Relaxed point defects in GeInAsS (P63mc)

Each is one defect in a periodic cell, named by the atoms that it adds and removes. Nearby atoms may have rearranged, and its site needn't be the most stable one. Unless it was free, the lattice is the bulk crystal's, which may come from another functional.

One S vacancy (As14Ge14In14S13, charge +2), loosely relaxed in r2SCAN+rVV10:
55
Lattice="7.6228 6.6015 0 -1.9057 9.9023 0 0 0 15.9869" pbc="T T T"
As -0.002 2.17 1.364
As 1.887 5.476 1.469
As 5.723 5.468 1.495
As 0.01 8.79 1.463
As 3.815 8.76 1.473
As 1.908 12.082 1.462
As 5.71 12.075 1.473
Ge 1.857 3.258 2.493
Ge 7.617 6.619 2.509
Ge 5.731 9.857 2.497
Ge -0.03 6.594 2.56
Ge 3.782 6.563 2.562
Ge 1.905 9.888 2.568
Ge 3.793 13.174 2.577
In 0.007 0.267 5.207
In 1.661 3.151 5.179
In 3.766 6.514 5.209
In -0.056 6.629 5.203
In 5.891 9.762 5.199
In 1.935 9.909 5.209
In 3.808 13.196 5.22
S 1.82 5.402 6.342
S 5.783 5.554 6.338
S 3.865 8.746 6.336
S 1.818 12.14 6.345
S -0.043 8.858 6.356
S 5.72 12.016 6.361
As -0.001 4.403 9.614
As 3.82 4.412 9.603
As 1.91 7.719 9.589
As 5.736 7.729 9.614
As -0.009 11.03 9.623
As 3.813 11.024 9.597
As 5.719 14.318 9.605
Ge 1.928 3.321 10.721
Ge 0.027 6.608 10.696
Ge 3.836 6.61 10.691
Ge -1.885 9.905 10.722
Ge 1.929 9.911 10.701
Ge 5.729 9.916 10.723
Ge 3.835 13.211 10.721
In 0.017 6.614 13.339
In 3.826 6.616 13.336
In 1.927 9.916 13.347
In 0.014 0.02 13.366
In 1.92 3.327 13.365
In 5.723 9.923 13.363
In 3.827 13.217 13.36
S 0.007 4.417 14.565
S 3.824 4.426 14.57
S 1.917 7.708 14.553
S 5.721 7.718 14.566
S 0.018 11.023 14.558
S 3.817 11.017 14.573
S 5.736 14.313 14.563

One S vacancy (As14Ge14In14S13, charge -2), relaxed in r2SCAN+rVV10:
55
Lattice="7.6228 6.6015 0 -1.9057 9.9023 0 0 0 15.9869" pbc="T T T"
As -0.088 2.146 1.578
As 1.829 5.428 1.647
As 5.643 5.47 1.569
As -0.038 8.775 1.619
As 3.703 8.777 1.577
As 5.663 12.085 1.61
As 1.818 12.077 1.682
Ge 3.732 6.574 2.698
Ge 3.739 13.198 2.72
Ge 1.758 3.245 2.813
Ge 7.537 6.549 2.757
Ge -0.07 6.582 2.751
Ge 1.838 9.873 2.771
Ge 5.603 9.863 2.754
In 3.819 6.592 5.338
In 0.301 0.271 5.416
In 1.324 2.979 5.431
In 0.005 6.552 5.4
In 2.007 9.948 5.421
In 6.092 10 5.413
In 3.784 13.326 5.352
S 1.931 5.371 6.496
S 5.86 5.667 6.47
S 4.005 8.827 6.475
S 1.802 12.223 6.458
S 0.154 8.723 6.625
S 5.623 12.237 6.628
As 0.01 4.381 9.411
As 3.841 4.411 9.406
As 1.947 7.712 9.409
As 5.761 7.713 9.435
As -0.001 11.002 9.425
As 3.819 11.005 9.409
As 5.737 14.328 9.414
Ge 1.946 3.304 10.533
Ge 0.04 6.595 10.504
Ge 3.858 6.603 10.54
Ge 1.935 9.903 10.542
Ge 3.85 13.203 10.53
Ge -1.873 9.903 10.58
Ge 5.733 9.907 10.558
In 0.024 6.589 13.14
In 1.929 3.294 13.169
In 3.839 6.598 13.172
In -1.884 9.906 13.212
In 1.923 9.906 13.183
In 5.732 9.9 13.196
In 3.833 13.194 13.167
S 0.026 4.402 14.378
S 3.83 4.391 14.377
S 1.916 7.69 14.362
S 5.723 7.697 14.408
S 0.024 11.01 14.406
S 3.822 11.005 14.404
S 5.745 14.283 14.374

One S vacancy (As14Ge14In14S13, charge +1, atomic moments summing to 0.6 μB), relaxed in r2SCAN+rVV10:
55
Lattice="7.6228 6.6015 0 -1.9057 9.9023 0 0 0 15.9869" pbc="T T T"
As -0.014 2.166 1.373
As 1.88 5.491 1.496
As 5.705 5.468 1.512
As 0.008 8.785 1.492
As 3.803 8.755 1.529
As 1.912 12.07 1.507
As 5.714 12.083 1.51
Ge 1.85 3.263 2.52
Ge 7.611 6.614 2.545
Ge 5.734 9.859 2.55
Ge -0.028 6.601 2.62
Ge 3.779 6.555 2.624
Ge 1.89 9.881 2.63
Ge 3.796 13.18 2.625
In 0.017 0.283 5.212
In 1.633 3.13 5.183
In 5.931 9.722 5.232
In 3.761 6.496 5.261
In -0.063 6.629 5.26
In 1.933 9.899 5.269
In 3.826 13.194 5.261
S 1.806 5.371 6.381
S 5.807 5.566 6.377
S 3.881 8.739 6.376
S -0.064 8.874 6.41
S 5.717 11.979 6.405
S 1.799 12.159 6.359
As 1.912 7.722 9.548
As -0.001 4.404 9.582
As 3.826 4.418 9.56
As 5.742 7.733 9.569
As -0.009 11.028 9.579
As 3.817 11.025 9.559
As 5.719 14.316 9.565
Ge 1.934 3.32 10.687
Ge 0.024 6.614 10.669
Ge 3.839 6.62 10.658
Ge -1.888 9.904 10.691
Ge 1.926 9.915 10.666
Ge 5.725 9.917 10.696
Ge 3.832 13.213 10.688
In 0.017 0.02 13.326
In 1.923 3.322 13.321
In 0.022 6.623 13.309
In 3.83 6.626 13.299
In 1.925 9.926 13.304
In 5.728 9.925 13.331
In 3.828 13.222 13.323
S 0.015 4.425 14.523
S 3.824 4.43 14.521
S 1.925 7.726 14.512
S 5.728 7.718 14.527
S 0.019 11.024 14.522
S 3.818 11.022 14.534
S 5.737 14.319 14.525

One S vacancy (As14Ge14In14S13, charge -1, atomic moments summing to 0.6 μB), relaxed in r2SCAN+rVV10:
55
Lattice="7.6228 6.6015 0 -1.9057 9.9023 0 0 0 15.9869" pbc="T T T"
As -0.052 2.165 1.546
As 1.845 5.459 1.63
As 5.672 5.482 1.595
As -0.023 8.789 1.621
As 3.759 8.771 1.62
As 5.683 12.087 1.62
As 1.847 12.086 1.666
Ge -0.054 6.598 2.746
Ge 3.747 6.565 2.724
Ge 7.566 6.589 2.737
Ge 5.67 9.871 2.737
Ge 3.761 13.2 2.728
Ge 1.791 3.266 2.772
Ge 1.864 9.883 2.759
In 0.18 0.278 5.394
In 1.417 3.028 5.401
In 3.779 6.539 5.357
In -0.032 6.604 5.388
In 1.974 9.934 5.398
In 6.027 9.886 5.404
In 3.789 13.292 5.355
S 1.851 5.369 6.507
S 5.828 5.633 6.5
S 3.946 8.79 6.474
S 1.788 12.203 6.451
S 0.068 8.793 6.597
S 5.649 12.145 6.577
As 0.01 4.382 9.425
As 3.839 4.41 9.425
As 1.935 7.71 9.418
As 5.763 7.721 9.436
As 0 11.015 9.429
As 3.825 11.007 9.423
As 5.735 14.316 9.428
Ge 1.943 3.308 10.549
Ge 0.038 6.593 10.521
Ge 3.86 6.609 10.535
Ge 1.932 9.906 10.538
Ge 3.847 13.2 10.547
Ge -1.869 9.899 10.571
Ge 5.736 9.908 10.567
In 1.93 3.299 13.182
In 0.027 6.595 13.158
In 3.841 6.599 13.169
In -1.879 9.902 13.202
In 1.928 9.907 13.176
In 5.734 9.905 13.202
In 3.835 13.197 13.183
S 0.025 4.406 14.387
S 3.832 4.4 14.385
S 1.927 7.698 14.366
S 5.73 7.697 14.397
S 0.028 11.006 14.397
S 3.822 11.002 14.408
S 5.746 14.29 14.384

One As vacancy (As13Ge14In14S14, charge -3), loosely relaxed in r2SCAN+rVV10:
55
Lattice="7.6228 6.6015 0 -1.9057 9.9023 0 0 0 15.9869" pbc="T T T"
As 1.897 5.469 1.62
As 3.82 8.844 1.639
As 1.901 12.125 1.633
As 5.703 12.12 1.641
As 5.721 5.535 1.652
As -0.069 8.84 1.653
Ge 1.595 3.104 2.505
Ge 6.022 9.726 2.468
Ge -0.047 0.353 2.616
Ge -0.011 6.623 2.658
Ge 3.763 6.624 2.668
Ge 1.871 9.92 2.671
Ge 3.799 13.231 2.704
In 5.704 9.873 5.134
In 1.889 3.275 5.168
In 5.698 16.426 5.248
In -0.023 6.603 5.301
In 3.772 6.583 5.315
In 1.896 9.89 5.32
In 3.793 13.2 5.338
S -0.022 2.184 6.503
S 1.871 5.471 6.533
S 3.818 8.8 6.532
S 5.713 12.066 6.518
S 5.671 5.494 6.597
S 0.011 8.782 6.597
S 1.883 12.09 6.559
As 0.011 4.415 9.471
As 3.826 4.409 9.48
As 1.915 7.707 9.49
As 5.733 7.712 9.47
As 0.01 11.01 9.475
As 3.812 11.015 9.475
As 5.728 14.306 9.498
Ge 1.922 3.312 10.597
Ge 0.029 6.599 10.613
Ge 3.85 6.608 10.61
Ge -1.884 9.915 10.597
Ge 1.929 9.91 10.598
Ge 5.748 9.911 10.594
Ge 3.832 13.207 10.609
In 0.012 0.013 13.234
In 1.913 3.316 13.231
In 1.928 9.903 13.239
In 5.74 9.905 13.23
In 3.83 13.203 13.245
In 0.026 6.596 13.253
In 3.846 6.595 13.257
S 1.927 7.706 14.449
S 0.012 11.014 14.442
S 3.83 11.001 14.445
S 5.736 14.311 14.437
S 0.007 4.395 14.472
S 3.826 4.392 14.459
S 5.745 7.717 14.474

One As vacancy (As13Ge14In14S14, charge +1), loosely relaxed in r2SCAN+rVV10:
55
Lattice="7.6228 6.6015 0 -1.9057 9.9023 0 0 0 15.9869" pbc="T T T"
As 5.762 5.525 1.44
As 3.871 8.706 1.435
As 1.817 5.482 1.452
As -0.097 8.921 1.464
As 5.79 11.972 1.452
As 1.866 12.178 1.472
Ge 6.041 9.556 2.545
Ge 1.945 9.899 2.54
Ge 3.802 6.514 2.591
Ge -0.076 6.641 2.6
Ge 3.908 13.161 2.596
Ge 1.972 3.409 2.728
Ge 7.515 6.728 2.664
In -0.041 6.6 5.234
In 3.785 6.574 5.228
In 5.727 9.849 5.174
In 1.904 9.89 5.169
In 3.813 13.19 5.229
In 7.587 6.639 5.32
In 1.845 3.276 5.387
S 5.685 5.477 6.448
S -0.001 8.812 6.406
S 3.799 8.787 6.386
S 5.706 12.047 6.407
S 1.915 12.071 6.42
S 1.872 5.525 6.455
S -0.047 2.2 6.565
As -0.003 4.417 9.564
As 3.803 4.417 9.568
As 1.899 7.729 9.558
As 5.707 7.718 9.559
As -0.001 11.016 9.564
As 3.798 11.017 9.565
As 5.716 14.314 9.557
Ge 0.006 0.008 10.665
Ge 1.913 3.308 10.68
Ge 0.014 6.613 10.672
Ge 3.814 6.618 10.672
Ge 1.911 9.913 10.686
Ge 5.724 9.914 10.667
Ge 3.822 13.214 10.669
In 0.007 0.012 13.297
In 1.911 3.322 13.311
In 0.014 6.61 13.309
In 3.817 6.634 13.309
In 1.892 9.925 13.323
In 5.716 9.924 13.301
In 3.811 13.224 13.303
S -0.004 4.41 14.521
S 3.815 4.432 14.512
S 1.905 7.723 14.535
S 5.732 7.726 14.512
S -0.018 11.029 14.529
S 3.805 11.025 14.514
S 5.724 14.31 14.505

One As vacancy (As13Ge14In14S14, charge -1), relaxed in r2SCAN+rVV10:
55
Lattice="7.6228 6.6015 0 -1.9057 9.9023 0 0 0 15.9869" pbc="T T T"
As 3.779 8.724 1.526
As 1.782 5.254 1.591
As 5.865 5.71 1.597
As -0.008 8.859 1.59
As 5.686 12.055 1.573
As 1.953 12.164 1.6
Ge 5.94 9.625 2.469
Ge 3.747 6.508 2.612
Ge 1.966 9.899 2.629
Ge 0.186 0.437 2.671
Ge 1.739 2.922 2.686
Ge -0.048 6.559 2.656
Ge 3.906 13.332 2.69
In 5.639 9.903 5.121
In 3.772 6.607 5.247
In 0.006 0.107 5.298
In 1.833 3.255 5.316
In -0.049 6.598 5.288
In 1.913 9.904 5.262
In 3.809 13.242 5.31
S 1.881 5.489 6.472
S 5.717 5.563 6.47
S -0.011 8.817 6.475
S 3.788 8.788 6.489
S 1.901 12.11 6.491
S 5.686 12.074 6.489
S -0.094 2.265 6.572
As 0.004 4.417 9.505
As 3.816 4.412 9.51
As 1.903 7.707 9.519
As 5.708 7.703 9.504
As 0.002 11.009 9.507
As 3.805 11.009 9.505
As 5.719 14.306 9.509
Ge 1.923 3.305 10.624
Ge 0.012 6.602 10.64
Ge 3.823 6.603 10.639
Ge -1.895 9.904 10.621
Ge 1.917 9.904 10.635
Ge 5.731 9.904 10.61
Ge 3.826 13.203 10.629
In 5.72 9.911 13.237
In 1.917 3.311 13.258
In 0.002 6.596 13.271
In 3.822 6.611 13.272
In -1.895 9.906 13.252
In 1.905 9.904 13.271
In 3.819 13.208 13.262
S -0.003 4.387 14.467
S 3.82 4.409 14.471
S 1.903 7.699 14.472
S 5.735 7.722 14.458
S -0.004 11.016 14.473
S 3.816 11.003 14.459
S 5.72 14.31 14.464

One As vacancy (As13Ge14In14S14, charge -2, atomic moments summing to 0.6 μB), loosely relaxed in r2SCAN+rVV10:
55
Lattice="7.6228 6.6015 0 -1.9057 9.9023 0 0 0 15.9869" pbc="T T T"
As 1.83 5.38 1.633
As -0.042 8.847 1.646
As 3.803 8.792 1.619
As 5.776 5.617 1.661
As 5.688 12.086 1.651
As 1.908 12.154 1.656
Ge 6.003 9.668 2.497
Ge 1.633 3.016 2.624
Ge 0.058 0.376 2.671
Ge -0.034 6.6 2.693
Ge 3.74 6.572 2.674
Ge 1.912 9.915 2.681
Ge 3.837 13.281 2.733
In 5.686 9.879 5.157
In 1.864 3.268 5.268
In -0.036 6.598 5.331
In 3.766 6.583 5.315
In 7.611 6.622 5.306
In 1.899 9.905 5.319
In 3.789 13.219 5.36
S 1.871 5.475 6.548
S 3.803 8.794 6.524
S 5.692 12.063 6.527
S -0.051 2.222 6.576
S 5.691 5.526 6.569
S -0.004 8.8 6.561
S 1.883 12.1 6.566
As 5.723 7.708 9.448
As 0.013 4.418 9.452
As 3.829 4.413 9.468
As 1.919 7.707 9.475
As 0.016 11.01 9.457
As 3.823 11.013 9.46
As 5.731 14.303 9.468
Ge 1.929 3.307 10.577
Ge 0.027 6.602 10.598
Ge 3.843 6.606 10.599
Ge -1.884 9.908 10.57
Ge 1.934 9.908 10.587
Ge 5.748 9.904 10.571
Ge 3.837 13.205 10.592
In 1.924 3.31 13.212
In 0.015 6.601 13.235
In 3.828 6.605 13.236
In -1.89 9.906 13.203
In 1.921 9.905 13.225
In 5.731 9.909 13.203
In 3.826 13.206 13.228
S 0.009 4.39 14.431
S 3.824 4.402 14.438
S 1.917 7.708 14.437
S 5.744 7.716 14.424
S 0.005 11.013 14.423
S 3.826 11.002 14.427
S 5.729 14.314 14.427

One Ge vacancy (As14Ge13In14S14, charge -2), loosely relaxed in r2SCAN+rVV10:
55
Lattice="7.6228 6.6015 0 -1.9057 9.9023 0 0 0 15.9869" pbc="T T T"
As 1.917 5.561 1.603
As 3.837 8.808 1.636
As 1.916 12.108 1.654
As 5.686 12.183 1.653
As 0.019 2.113 1.929
As -0.115 8.907 2.026
As 5.819 5.632 2.058
Ge 1.915 3.389 2.731
Ge 5.705 9.984 2.727
Ge 0.004 6.591 2.783
Ge 3.735 6.648 2.82
Ge 1.953 9.919 2.789
Ge 3.759 13.223 2.818
In -0.009 0.095 3.881
In 5.683 9.899 5.35
In 1.895 3.312 5.359
In 0 6.6 5.417
In 3.777 6.563 5.446
In 1.896 9.89 5.414
In 3.8 13.207 5.444
S -0.014 1.885 6.054
S -0.2 8.908 6.228
S 5.883 5.611 6.265
S 3.806 8.79 6.641
S 1.877 12.102 6.643
S 5.724 12.068 6.647
S 1.87 5.462 6.694
As 3.828 4.39 9.444
As 1.902 7.696 9.439
As 5.725 7.686 9.439
As -0.007 10.994 9.436
As 5.719 14.297 9.432
As -0.004 4.373 9.459
As 3.816 10.987 9.465
Ge 1.933 3.285 10.569
Ge 0.015 6.584 10.558
Ge 3.828 6.587 10.561
Ge -1.888 9.883 10.575
Ge 1.91 9.887 10.57
Ge 5.732 9.868 10.588
Ge 3.839 13.19 10.577
In 1.924 3.28 13.203
In 0.001 6.577 13.195
In 3.824 6.6 13.197
In -1.898 9.888 13.216
In 1.904 9.894 13.203
In 5.726 9.87 13.222
In 3.836 13.193 13.211
S 0.012 4.377 14.412
S 3.827 4.398 14.405
S 1.899 7.689 14.399
S 5.722 7.676 14.438
S 0.003 10.99 14.427
S 3.816 10.986 14.412
S 5.736 14.291 14.428

One Ge vacancy (As14Ge13In14S14, charge -1, atomic moments summing to 0.5 μB), loosely relaxed in r2SCAN+rVV10:
55
Lattice="7.6228 6.6015 0 -1.9057 9.9023 0 0 0 15.9869" pbc="T T T"
As 1.889 5.611 1.538
As -0.023 2.199 1.614
As 3.732 8.819 1.588
As 1.926 12.199 1.589
As 5.693 12.251 1.57
As 5.919 5.836 2.137
As -0.243 9.077 2.124
Ge 1.867 3.389 2.643
Ge 5.661 9.986 2.608
Ge -0.006 6.663 2.743
Ge 3.717 6.667 2.801
Ge 1.928 10.018 2.771
Ge 3.799 13.308 2.762
In 5.691 16.281 4.312
In 5.663 9.842 5.231
In 1.898 3.265 5.268
In 0.021 6.524 5.378
In 3.771 6.538 5.421
In 1.898 9.87 5.391
In 3.8 13.129 5.387
S -0.023 1.829 5.957
S 5.886 5.542 6.275
S -0.175 8.828 6.275
S 1.883 5.385 6.64
S 3.818 8.769 6.587
S 5.727 11.982 6.557
S 1.86 12.09 6.589
As 0.009 4.362 9.489
As 3.844 4.398 9.491
As 1.911 7.693 9.488
As 5.741 7.692 9.473
As 0 10.993 9.469
As 3.826 10.991 9.499
As 5.729 14.29 9.467
Ge 1.948 3.283 10.603
Ge 0.019 6.571 10.59
Ge 3.847 6.597 10.602
Ge -1.88 9.879 10.602
Ge 1.92 9.893 10.601
Ge 5.74 9.874 10.62
Ge 3.851 13.188 10.616
In 1.936 3.288 13.24
In 0.011 6.586 13.227
In 3.826 6.601 13.239
In -1.888 9.891 13.24
In 1.918 9.895 13.235
In 3.841 13.196 13.25
In 5.733 9.881 13.252
S 0.021 4.387 14.443
S 3.836 4.401 14.447
S 1.906 7.694 14.437
S 3.824 10.989 14.448
S 5.73 7.681 14.46
S 0.016 10.992 14.451
S 5.745 14.297 14.456

One In vacancy (As14Ge14In13S14, charge -1), loosely relaxed in r2SCAN+rVV10:
55
Lattice="7.6228 6.6015 0 -1.9057 9.9023 0 0 0 15.9869" pbc="T T T"
As 5.564 5.41 1.511
As 1.667 5.36 1.583
As 3.628 8.795 1.636
As 1.674 11.937 1.61
As 5.661 11.975 1.625
As -0.199 1.981 1.962
As -0.261 8.743 1.99
Ge 3.598 6.496 2.565
Ge 3.625 13.072 2.553
Ge 1.763 3.223 2.858
Ge -0.134 6.455 2.899
Ge 1.752 9.848 2.915
Ge 5.508 9.856 2.88
Ge 7.205 6.37 3.072
In 3.919 6.65 5.145
In 3.932 13.276 5.133
S 6.404 5.919 5.285
In 1.88 3.284 5.488
In 0.107 6.713 5.541
In 5.817 9.913 5.509
In 1.901 9.943 5.552
S 2.077 12.276 6.538
S 0.045 2.203 6.628
S 2.132 5.552 6.552
S 3.872 8.723 6.555
S -0.027 8.904 6.578
S 5.696 12.214 6.562
As 0.052 4.454 9.411
As 3.895 4.454 9.449
As 1.954 7.725 9.444
As 5.757 7.698 9.415
As 0.057 11.027 9.407
As 3.851 11.026 9.441
As 5.749 14.337 9.423
Ge 1.98 3.33 10.509
Ge -1.841 9.928 10.538
Ge 5.788 9.91 10.504
Ge 0.049 6.636 10.556
Ge 3.868 6.636 10.591
Ge 1.961 9.921 10.559
Ge 3.882 13.22 10.569
In 1.947 3.315 13.142
In 5.76 9.91 13.138
In 0.043 6.622 13.189
In 3.844 6.619 13.221
In -1.865 9.913 13.173
In 1.945 9.913 13.192
In 3.857 13.213 13.196
S 0.034 4.397 14.361
S 3.835 4.396 14.397
S 1.929 7.721 14.433
S 5.762 7.729 14.39
S 0.03 11.026 14.378
S 3.865 11.004 14.386
S 5.758 14.321 14.405

One interstitial S atom (As14Ge14In14S15, charge -2), loosely relaxed in r2SCAN+rVV10:
57
Lattice="7.6228 6.6015 0 -1.9057 9.9023 0 0 0 15.9869" pbc="T T T"
As 5.656 5.428 1.386
As 1.867 5.561 1.385
As 3.891 8.79 1.367
As 0.036 2.204 1.566
As -0.02 8.837 1.567
As 1.888 12.057 1.565
As 5.709 12.105 1.569
Ge 3.786 6.604 2.476
Ge 0.005 6.634 2.598
Ge 5.714 9.871 2.602
Ge 3.751 13.208 2.602
Ge 1.906 3.439 2.706
Ge 7.468 6.551 2.695
Ge 2.016 9.809 2.701
S -0.008 10.994 4.264
In 0.023 6.596 5.247
In 3.791 6.602 5.16
In 5.69 9.85 5.259
In 3.765 13.221 5.252
In 0.006 0.027 5.465
In 1.909 3.255 5.478
In 1.853 9.893 5.48
S 5.703 12.094 6.394
S 5.634 5.499 6.513
S 1.933 5.552 6.523
S 3.832 8.732 6.536
S -0.14 2.286 6.727
S -0.034 8.623 6.712
S 2.045 12.157 6.727
As -0.002 4.425 9.473
As 3.814 4.427 9.484
As 1.923 7.704 9.484
As 5.711 7.699 9.485
As 0.01 11.014 9.46
As 3.835 11 9.47
As 5.711 14.297 9.471
Ge 1.92 3.309 10.579
Ge 0.019 6.614 10.602
Ge 3.828 6.606 10.637
Ge -1.884 9.898 10.58
Ge 1.931 9.909 10.583
Ge 5.746 9.9 10.601
Ge 3.818 13.197 10.596
In 1.908 3.304 13.211
In 0.017 6.621 13.235
In -1.888 9.905 13.213
In 1.918 9.918 13.217
In 5.737 9.901 13.231
In 3.814 13.211 13.226
In 3.821 6.612 13.262
S 0.009 4.413 14.428
S 3.802 4.393 14.432
S 1.912 7.733 14.446
S 5.747 7.703 14.443
S 0.009 11.011 14.425
S 3.826 11.011 14.425
S 5.72 14.308 14.43

One interstitial As atom (As15Ge14In14S14, charge +1), relaxed in r2SCAN+rVV10:
57
Lattice="7.6228 6.6015 0 -1.9057 9.9023 0 0 0 15.9869" pbc="T T T"
As 1.924 2.14 0.264
As 1.888 5.431 1.637
As 5.674 5.498 1.567
As -0.044 8.791 1.559
As 3.731 8.783 1.603
As 5.698 12.09 1.559
As -0.046 2.151 1.838
As 1.888 12.045 1.9
Ge -0.05 6.587 2.701
Ge 3.775 6.581 2.729
Ge 5.547 9.949 2.75
Ge 1.824 9.769 2.809
Ge 3.897 13.259 2.755
Ge 5.665 16.379 2.769
Ge 1.848 3.364 2.945
In -0.056 6.587 5.333
In 3.781 6.588 5.36
In 1.85 9.84 5.427
In 5.631 9.919 5.379
In 3.819 13.217 5.391
In 5.663 16.449 5.395
In 1.867 3.305 5.557
S -0.093 2.164 6.561
S 1.863 5.55 6.602
S 5.656 5.494 6.612
S -0.061 8.765 6.607
S 3.775 8.769 6.597
S 1.921 12.065 6.573
S 5.701 12.092 6.6
As -0.005 4.416 9.41
As 3.877 4.416 9.417
As 1.941 7.668 9.428
As 5.731 7.705 9.415
As 0.028 10.987 9.439
As 3.859 11.001 9.42
As 5.736 14.278 9.435
Ge 1.947 3.324 10.454
Ge -1.888 9.885 10.503
Ge 1.97 9.877 10.494
Ge 5.761 9.884 10.549
Ge 0.039 6.595 10.553
Ge 3.865 6.595 10.561
Ge 3.85 13.178 10.56
In 1.956 3.43 13.043
In 2.109 9.789 13.099
In 5.628 16.417 13.115
In 0.034 6.602 13.187
In 3.873 6.592 13.208
In 5.771 9.895 13.186
In 3.86 13.16 13.194
S 0.07 10.984 14.031
S 0.053 4.385 14.378
S 3.855 4.372 14.378
S 1.949 7.676 14.419
S 5.775 7.702 14.434
S 3.855 10.971 14.432
S 5.754 14.29 14.417

One interstitial As atom (As15Ge14In14S14, charge +3), loosely relaxed in r2SCAN+rVV10:
57
Lattice="7.6228 6.6015 0 -1.9057 9.9023 0 0 0 15.9869" pbc="T T T"
As -0.009 2.268 1.425
As 5.655 5.448 1.425
As 0.072 8.758 1.427
As 1.906 5.496 1.508
As 3.803 8.808 1.513
As 1.919 12.091 1.505
As 5.721 12.088 1.513
Ge 7.612 6.596 2.328
Ge 1.899 3.291 2.586
Ge -0.014 6.603 2.602
Ge 3.802 6.603 2.591
Ge 1.886 9.908 2.616
Ge 5.701 9.896 2.617
Ge 3.805 13.199 2.61
In 7.617 6.601 4.889
In 1.939 3.304 5.225
In -0.022 6.55 5.24
In 3.759 6.628 5.232
In 1.916 9.939 5.261
In 5.662 9.894 5.259
In 3.821 13.163 5.257
S -0.002 2.099 6.356
S 5.798 5.564 6.36
S -0.096 8.84 6.375
S 1.896 5.487 6.469
S 3.782 8.788 6.503
S 1.902 12.117 6.505
S 5.716 12.087 6.503
As 5.723 16.453 8.12
As -0.021 4.431 9.39
As 3.803 4.381 9.397
As 1.96 7.717 9.416
As 3.811 11.005 9.42
As 5.843 7.628 9.799
As -0.119 10.922 9.801
As 5.72 14.448 9.832
Ge 1.878 3.39 10.585
Ge 3.789 6.518 10.61
Ge 0.123 6.585 10.592
Ge 1.99 9.85 10.627
Ge 5.741 9.984 10.613
Ge 3.743 13.164 10.619
Ge -1.892 9.907 11.195
In 1.918 3.309 13.242
In 0.015 6.598 13.247
In 3.83 6.595 13.266
In 1.916 9.889 13.276
In 5.741 9.903 13.262
In 3.815 13.209 13.272
In -1.893 9.906 13.8
S 0.018 4.4 14.429
S 3.816 4.402 14.441
S 1.91 7.685 14.435
S 3.826 10.999 14.421
S 5.612 7.772 14.583
S 0.128 11.084 14.568
S 5.735 14.168 14.567

One interstitial As atom (As15Ge14In14S14, charge -1), relaxed in r2SCAN+rVV10:
57
Lattice="7.6228 6.6015 0 -1.9057 9.9023 0 0 0 15.9869" pbc="T T T"
As -0.248 8.739 1.193
As 1.797 12.284 1.191
As 3.78 8.812 1.381
As -0.083 2.235 1.485
As 5.541 5.489 1.455
As 1.778 5.603 1.477
As 5.625 12.158 1.574
Ge 1.7 9.982 2.047
Ge 1.851 3.383 2.533
Ge 7.471 6.571 2.511
Ge -0.109 6.741 2.623
Ge 3.682 6.678 2.583
Ge 5.604 9.924 2.592
Ge 3.606 13.186 2.587
As 1.036 10.301 4.264
In 2.17 2.979 5.146
In -1.573 9.765 5.137
In 3.842 6.581 5.218
In 5.742 9.819 5.21
In 0.079 6.713 5.303
In 3.683 13.05 5.273
S 5.83 5.452 6.244
S 0.091 2.115 6.278
S 1.952 5.376 6.294
S 5.737 12.05 6.328
In 1.987 9.833 6.544
S 4.099 8.613 6.722
S -0.131 8.573 7.047
S 1.997 12.291 7.043
As -0.022 4.441 9.483
As 3.792 4.502 9.515
As 5.741 7.727 9.535
As -0.022 11.04 9.546
As 5.662 14.325 9.527
As 1.919 7.74 9.575
As 3.812 11.018 9.556
Ge 1.904 3.363 10.608
Ge -0.016 6.628 10.615
Ge 5.749 9.926 10.649
Ge 3.759 13.234 10.639
Ge 0.004 0.01 10.667
Ge 3.852 6.661 10.689
Ge 1.901 9.946 10.664
In 1.878 3.368 13.239
In -0.028 6.647 13.24
In 3.734 13.231 13.245
In 7.609 6.634 13.285
In 3.806 6.692 13.294
In 5.719 9.948 13.278
In 1.886 9.961 13.279
S 3.764 4.479 14.444
S 5.654 14.309 14.421
S -0.012 4.465 14.471
S 1.86 7.76 14.462
S 5.723 7.757 14.501
S 3.798 11.044 14.472
S -0.021 11.071 14.468

One interstitial As atom (As15Ge14In14S14, charge -3), relaxed in r2SCAN+rVV10:
57
Lattice="7.6228 6.6015 0 -1.9057 9.9023 0 0 0 15.9869" pbc="T T T"
As 5.737 5.251 1.345
As 4.194 8.703 1.322
As 2.033 11.731 1.271
As 0.143 2.035 1.513
As 0.093 8.63 1.485
As 5.94 11.946 1.494
As 2.072 5.448 1.704
Ge 2.179 9.616 2.464
Ge 3.875 12.938 2.458
Ge 5.678 16.266 2.454
Ge 4.037 6.641 2.605
Ge 0.112 6.525 2.704
Ge 5.909 9.806 2.66
As 2.135 1.99 2.96
Ge 2.71 4.206 3.717
In 3.355 13.277 5.027
In 7.462 6.561 5.1
In 1.782 10.012 5.113
In 3.44 6.6 5.338
In 5.56 9.883 5.292
In 0.068 6.571 5.38
In 1.591 3.451 5.929
S 5.525 12.195 6.239
S 5.549 5.495 6.339
S -0.111 8.896 6.344
S 3.624 8.897 6.506
S -0.312 2.018 6.63
S 1.79 12.06 6.619
S 1.672 5.654 7.171
As 5.708 14.297 9.43
As -0.031 4.386 9.458
As 3.782 4.398 9.451
As 5.674 7.703 9.462
As 1.881 7.759 9.472
As -0.01 11 9.482
As 3.781 11 9.477
Ge 0.001 6.602 10.548
Ge 7.605 6.598 10.546
Ge 1.899 3.304 10.568
Ge 3.785 6.603 10.571
Ge 1.911 9.929 10.633
Ge 5.684 9.907 10.612
Ge 3.815 13.216 10.562
In 1.905 3.316 13.196
In 0.016 6.609 13.178
In 3.807 6.573 13.201
In 5.716 9.861 13.233
In 3.824 13.189 13.19
In 5.712 16.493 13.165
In 1.931 9.933 13.257
S 0.002 4.409 14.41
S 3.818 4.372 14.427
S 5.722 7.649 14.432
S 1.919 7.692 14.426
S -0.031 11.004 14.403
S 5.731 14.301 14.397
S 3.851 11.022 14.466
